Relaxed surfaces of Ni2SiO4 (Fd-3m)

Miller indices refer to the conventional cell with roughly a = 8.0 Å. A slab's termination, or an adsorbate's site, needn't be the most stable one. Unless it was free, the lattice is the bulk crystal's, which may come from another functional.

A (100) slab (16 Ni, 32 O and 8 Si atoms), relaxed in r2SCAN+U:
56
Lattice="5.6973 0 0 0 5.6973 0 0 0 30.0945" pbc="T T F"
O 4.267 1.24 6.972
O 4.267 4.457 6.972
Ni 4.955 2.849 7.129
Si 4.3 0 7.956
O 0.027 0 8.904
O 2.902 0 8.931
Ni 1.483 1.468 9.046
O 5.628 2.849 9.042
Ni 1.483 4.229 9.046
O 2.913 2.849 9.131
Si 4.27 2.849 10.03
Ni 0.033 0 10.996
Ni 2.877 0 11.009
O 4.312 1.484 10.972
O 4.312 4.213 10.972
O 1.445 1.496 11.08
O 1.445 4.202 11.08
Si 1.451 2.849 12.035
Ni 4.306 1.42 13.035
O 0.1 2.849 12.987
O 2.809 2.849 12.978
Ni 4.306 4.277 13.035
O 0.103 0 13.082
O 2.807 0 13.081
Si 1.455 0 14.038
O 1.456 1.353 14.994
Ni 0.031 2.849 15.049
Ni 2.88 2.849 15.044
O 1.456 4.345 14.994
O 4.304 1.352 15.1
O 4.304 4.345 15.1
Si 4.303 0 16.056
O 2.952 0 17.012
O 5.656 0 17.012
Ni 1.458 1.42 17.061
O 2.949 2.849 17.106
O 5.658 2.849 17.115
Ni 1.458 4.277 17.061
Si 4.3 2.849 18.059
O 4.293 1.495 19.015
O 4.293 4.202 19.015
Ni 0.03 0 19.081
Ni 2.881 0 19.096
O 1.464 1.485 19.122
O 1.464 4.212 19.122
Si 1.422 2.849 20.066
Ni 4.331 1.469 21.048
O 0.063 2.849 20.962
Ni 4.331 4.228 21.048
O 2.779 2.849 21.056
O 0.051 0 21.157
O 2.873 0 21.19
Si 1.447 0 22.136
Ni 2.097 2.849 22.966
O 1.408 1.24 23.12
O 1.408 4.457 23.12

A (100) slab (16 Ni, 32 O and 8 Si atoms, net moment 2 μB), relaxed in r2SCAN+U with the first 21 atoms held:
56
Lattice="5.6973 0 0 0 5.6973 0 0 0 29.1383" pbc="T T F"
Si 1.424 2.849 12.077
O 0.072 2.849 13.033
O 2.777 2.849 13.033
O 0.072 0 13.135
O 2.777 0 13.135
Ni 4.273 1.424 13.084
Ni 4.273 4.273 13.084
Si 1.424 0 14.091
O 1.424 1.352 15.047
O 1.424 4.345 15.047
O 4.273 1.352 15.149
Ni 0 2.849 15.098
Ni 2.849 2.849 15.098
O 4.273 4.345 15.149
Si 4.273 0 16.105
O 2.921 0 17.062
O 5.625 0 17.062
Ni 1.424 1.424 17.113
Ni 1.424 4.273 17.113
O 2.921 2.849 17.164
O 5.625 2.849 17.164
O 4.273 1.422 7.094
O 1.424 1.707 7.068
Ni 2.891 2.849 7.129
Ni 5.655 2.849 7.129
O 1.424 3.99 7.068
O 4.273 4.275 7.094
Si 4.273 0 7.98
O 2.913 0 8.939
O 5.633 0 8.939
Ni 1.424 1.431 9.05
Ni 1.424 4.267 9.05
O 2.928 2.849 9.159
O 5.618 2.849 9.159
Si 4.273 2.849 10.104
O 4.273 1.483 11.035
O 4.273 4.215 11.035
Ni 0.004 0 11.054
Ni 2.845 0 11.054
O 1.424 1.491 11.125
O 1.424 4.206 11.125
Si 4.273 2.849 18.111
Ni 0.001 0 19.128
Ni 2.848 0 19.128
O 4.273 1.494 19.064
O 4.273 4.204 19.064
O 1.424 1.489 19.185
O 1.424 4.208 19.185
Si 1.424 2.849 20.157
Ni 4.273 1.5 21.083
O 0.068 2.849 21.088
O 2.781 2.849 21.088
Ni 4.273 4.197 21.083
O 0.029 0 21.216
O 2.82 0 21.216
Si 1.424 0 22.168

A (210) slab (24 Ni, 48 O and 12 Si atoms), relaxed in r2SCAN+U with the first 34 atoms held:
84
Lattice="8.0572 0 0 4.0286 9.0083 0 0 0 24.7899" pbc="T T F"
O 8.006 8.085 10.525
O 6.094 3.535 10.616
Ni 4.029 3.603 10.593
O 1.963 3.672 10.571
Ni 10.072 8.107 10.593
O 4.08 8.13 10.662
Si 7.05 2.252 11.044
O 8.108 5.382 11.426
O 1.963 0.832 11.517
Ni 4.029 0.901 11.494
O 6.094 0.969 11.471
Ni 6.043 5.405 11.494
O 3.978 5.428 11.563
Si 5.036 8.558 11.945
O 8.006 2.68 12.327
Ni 2.014 2.702 12.395
O 10.123 7.138 12.418
Ni 8.057 7.207 12.395
O 5.992 7.275 12.372
O 4.08 2.725 12.463
Si 3.021 5.855 12.845
O 4.08 8.985 13.227
Ni 6.043 0 13.296
O 5.992 4.436 13.319
Ni 8.057 4.504 13.296
O 2.065 4.573 13.273
O 3.978 0.023 13.364
Si 5.036 3.153 13.746
O 3.978 6.283 14.128
O 2.065 1.733 14.219
Ni 8.057 1.802 14.197
O 5.992 1.87 14.174
Ni 6.043 6.306 14.197
O 8.108 6.329 14.265
O 2.24 4.732 6.618
O 4.028 2.413 6.972
Ni 8.76 5.502 7.248
Si 3.035 3.621 7.516
O 6.223 2.883 7.912
O 7.975 7.126 7.911
O 3.746 7.377 7.938
Ni 9.964 7.51 7.946
O 1.839 2.651 8.027
Ni 8.06 2.763 8.103
O 5.776 0.378 8.188
Si 5.013 1.798 8.155
O 3.97 4.439 8.661
Ni 6.06 4.549 8.818
O 6.125 8.886 8.811
Ni 4.15 8.965 8.824
O 8.147 4.595 8.874
Si 7.051 7.628 9.196
O 4.131 1.859 9.586
Ni 3.98 6.316 9.583
O 6.07 6.346 9.63
Ni 2.069 1.681 9.674
O 9.989 6.272 9.705
O 8.002 1.771 9.796
Si 9.103 4.971 10.189
Si 3.035 0.453 14.625
O 4.05 3.594 15.011
O 10.039 8.09 15.139
O 6.135 8.19 15.099
Ni 1.977 3.648 15.152
O 7.978 3.589 15.189
Ni 4.057 8.064 15.178
Si 9.078 6.809 15.519
O 3.981 0.869 15.882
Ni 5.969 0.925 15.985
Ni 4.07 5.442 15.973
O 10.023 5.509 16.018
O 8.077 0.947 16.139
O 6.106 5.298 16.064
Si 6.95 3.941 16.486
Ni 4.005 2.601 16.732
O 5.92 2.705 16.85
O 2.055 2.602 16.948
O 4.253 7.078 16.862
O 8.249 7.082 16.903
Ni 6.169 7.3 16.988
Si 1.312 1.184 17.08
Ni 9.009 5.506 17.708
O 7.802 4.172 17.836
O 1.921 0.069 17.96

A (311) slab (40 Ni, 80 O and 20 Si atoms), relaxed in r2SCAN+U:
140
Lattice="9.8681 0 0 -3.2894 10.9096 0 0 0 26.1268" pbc="T T F"
Ni 4.181 8.703 7.316
O 7.487 2.029 7.53
O 6.55 5.189 7.527
O 2.456 2.212 7.568
O 0.77 7.675 7.582
O 5.727 7.675 7.597
O 4.9 10.414 7.596
O 1.874 5.003 7.692
O 0.205 10.494 7.711
Ni 7.74 3.822 8.021
Ni 4.188 1.289 8.224
Ni 3.375 3.961 8.224
Ni 2.445 6.676 8.242
Ni 1.615 9.421 8.248
Ni 6.51 9.407 8.188
Si 1.107 1.818 8.258
Si -0.577 7.25 8.272
Si 7.446 0.74 8.443
Si 5.791 6.232 8.441
O 0.83 0.289 8.679
O 0.044 2.91 8.706
O -0.824 5.748 8.712
O -1.623 8.393 8.686
O 5.897 0.236 8.774
O 4.225 5.79 8.767
O 4.964 2.982 8.907
O 3.29 8.433 8.957
Ni 0.856 4.695 9.334
Ni -0.754 10.195 9.385
O 8.221 0.953 9.932
O 6.558 6.478 9.931
O 7.301 3.686 10.001
O 5.667 9.149 10.036
O 3.237 1.074 10.106
O 2.471 3.62 10.104
O 1.592 6.533 10.111
O 0.832 9.072 10.12
Si 5.73 3.213 10.304
Si 4.112 8.68 10.383
Ni 4.947 0.013 10.616
Ni 9.019 2.735 10.587
Ni 3.296 5.448 10.604
Ni 8.202 5.421 10.596
Ni 6.578 10.893 10.649
Ni 7.387 8.197 10.653
Si 2.482 2.238 10.989
Si 0.834 7.684 11.003
O 0.903 1.755 11.201
O 5.761 1.807 11.199
O 4.979 4.407 11.193
O -0.747 7.213 11.2
O 4.112 7.263 11.212
O 3.33 9.856 11.22
O 0.027 4.468 11.29
O -1.607 9.928 11.313
Ni 7.411 0.753 11.819
Ni 5.769 6.196 11.811
O 3.246 2.465 12.426
O 1.6 7.922 12.434
O 8.188 2.546 12.493
O 7.408 5.131 12.496
O 2.377 5.179 12.453
O 6.538 8.002 12.517
O 0.734 10.635 12.465
O 5.763 10.584 12.515
Si 0.812 4.705 12.726
Si -0.826 10.166 12.762
Ni 4.117 4.21 13.045
Ni 0 1.487 13.063
Ni 4.934 1.488 13.064
Ni -1.645 6.942 13.063
Ni 3.289 6.942 13.064
Ni 2.462 9.673 13.083
Si 7.405 3.718 13.365
Si 5.767 9.179 13.401
O 1.68 0.429 13.634
O 0.818 3.3 13.612
O 0.04 5.882 13.609
O -0.829 8.753 13.632
O 6.622 0.509 13.7
O 5.845 3.249 13.663
O 4.978 5.962 13.693
O 4.203 8.704 13.674
Ni 2.46 2.222 14.309
Ni 0.81 7.689 14.316
O 8.186 3.957 14.813
O 6.551 9.415 14.837
O 4.108 1.168 14.929
O 8.966 1.218 14.926
O 3.249 4.029 14.908
O 2.467 6.621 14.915
O 7.325 6.671 14.926
O 1.599 9.479 14.935
Si 7.387 0.735 15.137
Si 5.745 6.2 15.125
Ni 0.85 0.239 15.54
Ni 0.002 2.991 15.478
Ni 4.923 2.962 15.51
Ni -0.809 5.687 15.475
Ni 3.282 8.437 15.521
Ni -1.625 8.465 15.533
Si 2.465 5.204 15.744
Si 0.849 10.672 15.824
O 6.631 1.899 16.019
O 5.75 4.812 16.011
O 4.984 7.351 16.016
O 4.109 10.263 16.023
O 0.911 4.735 16.09
O -0.721 10.199 16.129
O 1.647 2.023 16.195
O 0.019 7.407 16.195
Ni 7.344 3.684 16.739
Ni 5.725 9.187 16.792
O 3.288 5.454 17.17
O 1.612 10.903 17.223
O 9.826 0.06 17.42
O 3.97 2.739 17.356
O 9.044 2.681 17.45
O 8.203 5.492 17.442
O 2.351 8.096 17.359
O 7.4 8.132 17.414
Si 2.42 2.239 17.685
Si 0.786 7.653 17.685
Si 8.764 1.152 17.87
Ni 5.684 1.689 17.903
Ni 0.061 4.477 17.938
Ni 4.96 4.463 17.876
Si 7.153 6.631 17.857
Ni 4.132 7.212 17.887
Ni 3.201 9.922 17.904
Ni -1.154 10.068 18.111
O 6.38 3.39 18.407
O 4.703 8.883 18.434
O 1.682 3.481 18.528
O 0.854 6.208 18.525
O 5.807 6.209 18.549
O 7.415 0.761 18.56
O 2.372 0.952 18.601
O 0.026 8.694 18.601
Ni 2.406 5.191 18.814

A (211) slab (32 Ni, 64 O and 16 Si atoms), relaxed in r2SCAN+U:
112
Lattice="5.6973 0 0 0 13.9556 0 0 0 27.1374" pbc="T T F"
Ni 3.865 7.636 6.82
O 4.425 5.811 6.937
O 1.38 5.701 6.952
Ni 2.896 4.874 7.695
Si 0.123 6.27 7.736
O 5.583 7.907 7.656
O 0.016 1.228 7.796
O 2.865 1.017 7.938
O 2.649 8.147 8.04
Si 0.029 2.742 8.226
Ni 5.685 11.544 8.182
O 4.343 3.482 8.511
O 1.414 3.45 8.557
O 4.176 10.537 8.56
O 1.498 10.564 8.588
Ni 1.443 0.055 8.676
Ni 4.284 0.057 8.674
Ni 0.003 9.142 9.203
Ni 2.872 2.296 9.436
O 0.041 5.792 9.363
Si 2.846 11.036 9.384
O 2.864 12.699 9.413
O 2.872 5.888 9.48
Si 2.812 7.563 9.505
O 0.009 12.826 9.577
O 4.209 8.101 10.238
Ni 1.464 4.674 10.286
Ni 4.277 4.683 10.283
O 1.44 8.098 10.28
O 1.345 1.206 10.371
O 4.385 1.208 10.366
O 2.851 10.483 10.954
O 0 10.559 11.041
O 0.013 3.401 11.085
Ni 5.683 6.962 11.094
Si 0.008 12.194 11.131
Ni 2.861 13.953 11.092
Si 0.016 1.752 11.177
O 2.869 3.461 11.187
Ni 1.41 9.307 11.89
Ni 4.283 9.303 11.875
O 1.365 12.765 11.88
O 4.351 12.768 11.882
O 1.5 5.838 11.976
O 4.202 5.834 11.981
O 0.012 1.201 12.722
O 2.86 1.251 12.746
O 2.852 8.053 12.731
Ni 2.859 11.604 12.701
Si 2.86 2.915 12.75
Ni 0.009 4.663 12.765
Si 2.849 6.396 12.758
O 5.694 8.109 12.822
O 1.508 3.456 13.54
O 4.212 3.454 13.542
Ni 4.284 -0.001 13.571
O 1.363 10.497 13.595
O 4.356 10.495 13.597
Ni 1.435 13.953 13.569
O 2.845 5.843 14.313
Ni 0.011 2.346 14.437
O 0.003 5.899 14.405
Si 0 7.556 14.378
Ni 2.858 9.288 14.37
Si 0.012 11.036 14.386
O 0.012 12.699 14.392
O 2.861 12.75 14.415
Ni 4.258 4.647 15.246
O 1.353 8.117 15.156
O 4.348 8.114 15.161
O 1.502 1.184 15.258
O 4.213 1.187 15.26
Ni 1.435 4.651 15.261
O 0.02 10.489 15.949
Si 2.857 1.759 16.007
Ni 2.834 6.988 16.042
Si 2.865 12.199 15.96
Ni 0.013 13.951 16.045
O 2.848 3.394 16.096
O 2.862 10.55 16.051
O 0.002 3.47 16.181
O 1.538 12.743 16.773
O 4.193 12.745 16.769
O 1.359 5.85 16.901
O 4.287 5.853 16.857
Ni 1.428 9.269 16.856
Ni 4.312 9.277 16.852
O 2.858 1.131 17.563
Si 5.658 6.389 17.632
O 0.016 1.255 17.725
O 0.023 8.063 17.657
Ni 0.024 11.644 17.702
Si 5.694 2.917 17.751
O 2.89 8.157 17.774
Ni 2.844 4.814 17.937
O 4.348 3.39 18.549
Ni 1.44 13.898 18.461
Ni 4.288 13.899 18.458
O 1.326 3.418 18.577
O 1.497 10.466 18.628
O 4.261 10.497 18.584
Si 2.879 11.21 18.914
Ni 2.836 2.417 18.957
O 5.497 5.804 19.096
O 0.016 12.931 19.185
O 2.866 12.723 19.344
Si 2.974 7.683 19.403
Ni 0.049 9.079 19.444
O 2.74 6.046 19.486
O 1.58 8.143 20.202
O 4.231 8.25 20.187
Ni 1.017 6.318 20.314
